Relaxed structures from a DFT study of CH3F adsorbed on bare Ru(0001)

They can include metastable forms and reference structures, such as a clean host or a free molecule. Learned potentials proposed many of the starting structures, and made any amorphous part.

A slab (1 C, 1 F, 3 H and 64 Ru atoms), relaxed in r2SCAN+rVV10 with the first 32 atoms held:
69
Lattice="10.788 0 0 -5.394 9.3427 0 0 0 23" pbc="T T F"
Ru 0 1.557 5
Ru 2.697 1.557 5
Ru 5.394 1.557 5
Ru 8.091 1.557 5
Ru -1.349 3.893 5
Ru 1.349 3.893 5
Ru 4.045 3.893 5
Ru 6.743 3.893 5
Ru -2.697 6.229 5
Ru 0 6.229 5
Ru 2.697 6.229 5
Ru 5.394 6.229 5
Ru -4.045 8.564 5
Ru -1.349 8.564 5
Ru 1.349 8.564 5
Ru 4.045 8.564 5
Ru 1.349 0.779 7.126
Ru 4.045 0.779 7.126
Ru 6.743 0.779 7.126
Ru 9.44 0.779 7.126
Ru 0 3.114 7.126
Ru 2.697 3.114 7.126
Ru 5.394 3.114 7.126
Ru 8.091 3.114 7.126
Ru -1.349 5.45 7.126
Ru 1.349 5.45 7.126
Ru 4.045 5.45 7.126
Ru 6.743 5.45 7.126
Ru -2.697 7.786 7.126
Ru 0 7.786 7.126
Ru 2.697 7.786 7.126
Ru 5.394 7.786 7.126
Ru 0.01 1.552 9.242
Ru 5.403 1.552 9.244
Ru 8.1 1.551 9.247
Ru -1.338 3.887 9.248
Ru 6.749 3.887 9.248
Ru -2.688 6.223 9.243
Ru 0.011 6.222 9.248
Ru 2.707 6.223 9.243
Ru 5.402 6.222 9.249
Ru -4.036 8.56 9.248
Ru -1.34 8.562 9.248
Ru 1.359 8.56 9.247
Ru 4.054 8.56 9.245
Ru 2.706 1.552 9.252
Ru 1.358 3.888 9.252
Ru 4.055 3.888 9.251
Ru 1.345 0.758 11.293
Ru 4.056 0.761 11.293
Ru 6.744 0.778 11.298
Ru 9.448 0.779 11.298
Ru -0.013 3.112 11.292
Ru 2.7 3.11 11.324
Ru 5.415 3.113 11.293
Ru 8.097 3.11 11.297
Ru -1.341 5.445 11.296
Ru 6.746 5.446 11.296
Ru 1.344 5.462 11.292
Ru 4.06 5.462 11.294
Ru -2.692 7.786 11.296
Ru 0.006 7.784 11.297
Ru 2.702 7.779 11.298
Ru 5.397 7.786 11.297
F 2.784 3.164 13.714
H 1.564 1.655 14.322
H 0.828 3.292 14.253
C 1.713 2.716 14.525
H 2.009 2.893 15.557

A slab (1 C, 1 F, 3 H and 64 Ru atoms), relaxed in r2SCAN+rVV10 with the first 32 atoms held:
69
Lattice="10.788 0 0 -5.394 9.3427 0 0 0 23" pbc="T T F"
Ru 0 1.557 5
Ru 2.697 1.557 5
Ru 5.394 1.557 5
Ru 8.091 1.557 5
Ru -1.349 3.893 5
Ru 1.349 3.893 5
Ru 4.045 3.893 5
Ru 6.743 3.893 5
Ru -2.697 6.229 5
Ru 0 6.229 5
Ru 2.697 6.229 5
Ru 5.394 6.229 5
Ru -4.045 8.564 5
Ru -1.349 8.564 5
Ru 1.349 8.564 5
Ru 4.045 8.564 5
Ru 1.349 0.779 7.126
Ru 4.045 0.779 7.126
Ru 6.743 0.779 7.126
Ru 9.44 0.779 7.126
Ru 0 3.114 7.126
Ru 2.697 3.114 7.126
Ru 5.394 3.114 7.126
Ru 8.091 3.114 7.126
Ru -1.349 5.45 7.126
Ru 1.349 5.45 7.126
Ru 4.045 5.45 7.126
Ru 6.743 5.45 7.126
Ru -2.697 7.786 7.126
Ru 0 7.786 7.126
Ru 2.697 7.786 7.126
Ru 5.394 7.786 7.126
Ru 0.01 1.552 9.243
Ru 5.403 1.553 9.244
Ru 8.101 1.551 9.247
Ru -1.337 3.887 9.248
Ru 6.75 3.887 9.248
Ru -2.687 6.223 9.243
Ru 0.011 6.222 9.249
Ru 2.707 6.222 9.244
Ru 5.402 6.222 9.248
Ru -4.035 8.56 9.247
Ru -1.34 8.561 9.246
Ru 1.359 8.559 9.247
Ru 4.054 8.56 9.246
Ru 2.706 1.552 9.251
Ru 1.357 3.888 9.252
Ru 4.055 3.888 9.251
Ru 1.343 0.76 11.292
Ru 4.06 0.762 11.292
Ru 6.743 0.778 11.298
Ru 9.449 0.778 11.298
Ru -0.011 3.11 11.293
Ru 2.702 3.112 11.324
Ru 5.415 3.112 11.293
Ru 8.095 3.109 11.298
Ru -1.341 5.446 11.296
Ru 6.746 5.446 11.296
Ru 1.345 5.461 11.293
Ru 4.061 5.461 11.293
Ru -2.692 7.786 11.296
Ru 0.005 7.786 11.297
Ru 2.702 7.779 11.298
Ru 5.398 7.786 11.296
F 2.706 3.203 13.715
H 1.875 1.442 14.301
H 3.669 1.501 14.272
C 2.757 2.042 14.525
H 2.762 2.383 15.557

A slab (1 C, 1 F, 3 H and 64 Ru atoms), relaxed in r2SCAN+rVV10 with the first 32 atoms held:
69
Lattice="10.788 0 0 -5.394 9.3427 0 0 0 23" pbc="T T F"
Ru 0 1.557 5
Ru 2.697 1.557 5
Ru 5.394 1.557 5
Ru 8.091 1.557 5
Ru -1.349 3.893 5
Ru 1.349 3.893 5
Ru 4.045 3.893 5
Ru 6.743 3.893 5
Ru -2.697 6.229 5
Ru 0 6.229 5
Ru 2.697 6.229 5
Ru 5.394 6.229 5
Ru -4.045 8.564 5
Ru -1.349 8.564 5
Ru 1.349 8.564 5
Ru 4.045 8.564 5
Ru 1.349 0.779 7.126
Ru 4.045 0.779 7.126
Ru 6.743 0.779 7.126
Ru 9.44 0.779 7.126
Ru 0 3.114 7.126
Ru 2.697 3.114 7.126
Ru 5.394 3.114 7.126
Ru 8.091 3.114 7.126
Ru -1.349 5.45 7.126
Ru 1.349 5.45 7.126
Ru 4.045 5.45 7.126
Ru 6.743 5.45 7.126
Ru -2.697 7.786 7.126
Ru 0 7.786 7.126
Ru 2.697 7.786 7.126
Ru 5.394 7.786 7.126
Ru 0.01 1.552 9.242
Ru 5.403 1.552 9.244
Ru 8.1 1.551 9.247
Ru -1.338 3.887 9.248
Ru 6.749 3.887 9.248
Ru -2.688 6.223 9.243
Ru 0.011 6.222 9.249
Ru 2.707 6.222 9.243
Ru 5.402 6.222 9.249
Ru -4.036 8.56 9.248
Ru -1.34 8.562 9.248
Ru 1.359 8.559 9.247
Ru 4.054 8.559 9.245
Ru 2.706 1.552 9.252
Ru 1.358 3.887 9.252
Ru 4.055 3.888 9.25
Ru 1.345 0.758 11.293
Ru 4.057 0.76 11.293
Ru 6.744 0.778 11.298
Ru 9.449 0.778 11.298
Ru -0.013 3.112 11.292
Ru 2.701 3.111 11.323
Ru 5.415 3.113 11.293
Ru 8.097 3.11 11.297
Ru -1.341 5.445 11.296
Ru 6.746 5.446 11.296
Ru 1.344 5.461 11.292
Ru 4.06 5.462 11.293
Ru -2.692 7.786 11.296
Ru 0.006 7.784 11.297
Ru 2.702 7.779 11.298
Ru 5.398 7.785 11.297
F 2.791 3.156 13.712
H 1.739 1.514 14.285
H 0.844 3.07 14.289
C 1.787 2.576 14.524
H 2.086 2.746 15.556

A slab (1 C, 1 F, 3 H and 64 Ru atoms), relaxed in rev-vdW-DF2 with the first 32 atoms held:
69
Lattice="10.8452 0 0 -5.4226 9.3922 0 0 0 23.1219" pbc="T T F"
Ru 0 1.565 5.027
Ru 2.711 1.565 5.027
Ru 5.423 1.565 5.027
Ru 8.134 1.565 5.027
Ru -1.356 3.914 5.027
Ru 1.356 3.914 5.027
Ru 4.066 3.914 5.027
Ru 6.779 3.914 5.027
Ru -2.711 6.262 5.027
Ru 0 6.262 5.027
Ru 2.711 6.262 5.027
Ru 5.423 6.262 5.027
Ru -4.066 8.609 5.027
Ru -1.356 8.609 5.027
Ru 1.356 8.609 5.027
Ru 4.066 8.609 5.027
Ru 1.356 0.783 7.164
Ru 4.066 0.783 7.164
Ru 6.779 0.783 7.164
Ru 9.49 0.783 7.164
Ru 0 3.131 7.164
Ru 2.711 3.131 7.164
Ru 5.423 3.131 7.164
Ru 8.134 3.131 7.164
Ru -1.356 5.479 7.164
Ru 1.356 5.479 7.164
Ru 4.066 5.479 7.164
Ru 6.779 5.479 7.164
Ru -2.711 7.827 7.164
Ru 0 7.827 7.164
Ru 2.711 7.827 7.164
Ru 5.423 7.827 7.164
Ru 0.008 1.561 9.3
Ru 2.718 1.561 9.3
Ru 5.427 1.561 9.295
Ru 8.143 1.561 9.296
Ru -1.347 3.909 9.294
Ru 1.363 3.909 9.29
Ru 4.074 3.909 9.294
Ru 6.786 3.91 9.291
Ru -2.705 6.26 9.296
Ru 0.008 6.258 9.294
Ru 2.718 6.258 9.293
Ru 5.43 6.259 9.296
Ru -4.059 8.605 9.299
Ru -1.349 8.606 9.292
Ru 1.363 8.605 9.294
Ru 4.075 8.606 9.292
Ru 1.359 0.784 11.382
Ru 4.084 0.782 11.354
Ru 6.781 0.78 11.358
Ru 9.479 0.782 11.354
Ru -0.003 3.143 11.353
Ru 2.723 3.143 11.353
Ru 5.424 3.128 11.357
Ru 8.14 3.128 11.357
Ru -1.351 5.477 11.358
Ru 1.359 5.473 11.359
Ru 4.068 5.477 11.357
Ru 6.782 5.478 11.357
Ru -2.701 7.813 11.355
Ru 0.001 7.827 11.358
Ru 2.718 7.827 11.359
Ru 5.418 7.812 11.355
F 1.366 0.667 13.857
H 2.333 2.375 14.439
H 0.526 2.433 14.462
C 1.414 1.826 14.683
H 1.417 1.473 15.721

A slab (1 C, 1 F, 3 H and 64 Ru atoms), relaxed in vdW-DF2 with the first 32 atoms held:
69
Lattice="11.1785 0 0 -5.5893 9.6809 0 0 0 23.8326" pbc="T T F"
Ru 0 1.613 5.181
Ru 2.795 1.613 5.181
Ru 5.589 1.613 5.181
Ru 8.384 1.613 5.181
Ru -1.398 4.034 5.181
Ru 1.398 4.034 5.181
Ru 4.191 4.034 5.181
Ru 6.987 4.034 5.181
Ru -2.795 6.455 5.181
Ru 0 6.455 5.181
Ru 2.795 6.455 5.181
Ru 5.589 6.455 5.181
Ru -4.191 8.874 5.181
Ru -1.398 8.874 5.181
Ru 1.398 8.874 5.181
Ru 4.191 8.874 5.181
Ru 1.398 0.807 7.384
Ru 4.191 0.807 7.384
Ru 6.987 0.807 7.384
Ru 9.782 0.807 7.384
Ru 0 3.227 7.384
Ru 2.795 3.227 7.384
Ru 5.589 3.227 7.384
Ru 8.384 3.227 7.384
Ru -1.398 5.647 7.384
Ru 1.398 5.647 7.384
Ru 4.191 5.647 7.384
Ru 6.987 5.647 7.384
Ru -2.795 8.068 7.384
Ru 0 8.068 7.384
Ru 2.795 8.068 7.384
Ru 5.589 8.068 7.384
Ru 0.007 1.61 9.587
Ru 2.8 1.609 9.586
Ru 5.593 1.609 9.581
Ru 8.392 1.609 9.581
Ru -1.39 4.029 9.58
Ru 1.404 4.03 9.576
Ru 4.198 4.029 9.58
Ru 6.993 4.03 9.577
Ru -2.789 6.453 9.581
Ru 0.007 6.451 9.579
Ru 2.8 6.451 9.579
Ru 5.596 6.452 9.582
Ru -4.185 8.871 9.585
Ru -1.392 8.871 9.578
Ru 1.404 8.87 9.58
Ru 4.199 8.871 9.577
Ru 1.4 0.808 11.728
Ru 4.21 0.807 11.701
Ru 6.989 0.804 11.704
Ru 9.769 0.807 11.701
Ru -0.005 3.24 11.7
Ru 2.806 3.24 11.7
Ru 5.589 3.225 11.704
Ru 8.39 3.224 11.704
Ru -1.392 5.646 11.704
Ru 1.4 5.641 11.706
Ru 4.192 5.645 11.704
Ru 6.989 5.647 11.704
Ru -2.785 8.053 11.702
Ru 0 8.068 11.705
Ru 2.801 8.068 11.705
Ru 5.585 8.052 11.702
F 1.408 0.66 14.349
H 0.531 2.387 15.038
H 2.328 2.377 15.006
C 1.43 1.807 15.235
H 1.446 1.414 16.248

A slab (1 C, 1 F, 3 H and 64 Ru atoms), relaxed in RPBE with the first 32 atoms held:
69
Lattice="10.939 0 0 -5.4695 9.4735 0 0 0 23.322" pbc="T T F"
Ru 0 1.579 5.07
Ru 2.735 1.579 5.07
Ru 5.47 1.579 5.07
Ru 8.204 1.579 5.07
Ru -1.368 3.947 5.07
Ru 1.368 3.947 5.07
Ru 4.102 3.947 5.07
Ru 6.837 3.947 5.07
Ru -2.735 6.316 5.07
Ru 0 6.316 5.07
Ru 2.735 6.316 5.07
Ru 5.469 6.316 5.07
Ru -4.102 8.684 5.07
Ru -1.368 8.684 5.07
Ru 1.368 8.684 5.07
Ru 4.102 8.684 5.07
Ru 1.368 0.79 7.226
Ru 4.102 0.79 7.226
Ru 6.837 0.79 7.226
Ru 9.572 0.79 7.226
Ru 0 3.158 7.226
Ru 2.735 3.158 7.226
Ru 5.469 3.158 7.226
Ru 8.204 3.158 7.226
Ru -1.368 5.526 7.226
Ru 1.368 5.526 7.226
Ru 4.102 5.526 7.226
Ru 6.837 5.526 7.226
Ru -2.735 7.895 7.226
Ru 0 7.895 7.226
Ru 2.735 7.895 7.226
Ru 5.47 7.895 7.226
Ru 0.008 1.574 9.377
Ru 2.742 1.574 9.377
Ru 5.477 1.574 9.376
Ru 8.212 1.574 9.376
Ru -1.359 3.943 9.376
Ru 1.375 3.943 9.376
Ru 4.11 3.943 9.376
Ru 6.845 3.943 9.376
Ru -2.727 6.312 9.376
Ru 0.008 6.311 9.376
Ru 2.743 6.311 9.376
Ru 5.477 6.311 9.376
Ru -4.094 8.68 9.377
Ru -1.36 8.68 9.376
Ru 1.375 8.68 9.376
Ru 4.11 8.68 9.376
Ru 1.371 0.788 11.454
Ru 4.107 0.788 11.452
Ru 6.84 0.787 11.452
Ru 9.574 0.788 11.452
Ru 0.003 3.158 11.452
Ru 2.739 3.157 11.452
Ru 5.473 3.156 11.452
Ru 8.208 3.156 11.452
Ru -1.363 5.524 11.452
Ru 1.371 5.524 11.452
Ru 4.105 5.524 11.452
Ru 6.84 5.524 11.452
Ru -2.731 7.892 11.453
Ru 0.004 7.892 11.452
Ru 2.738 7.892 11.452
Ru 5.472 7.892 11.452
F 1.221 1.395 15.835
H 2.392 3.066 15.961
H 0.611 3.343 15.953
C 1.421 2.7 16.323
H 1.411 2.668 17.422

The free adsorbate (1 C, 1 F and 3 H atoms), relaxed in RPBE:
5
pbc="F F F"
C -0.007 0.025 -0.064
H -0.76 -0.581 -0.589
H 0.961 -0.043 -0.58
H -0.335 1.072 -0.007
F 0.142 -0.473 1.241
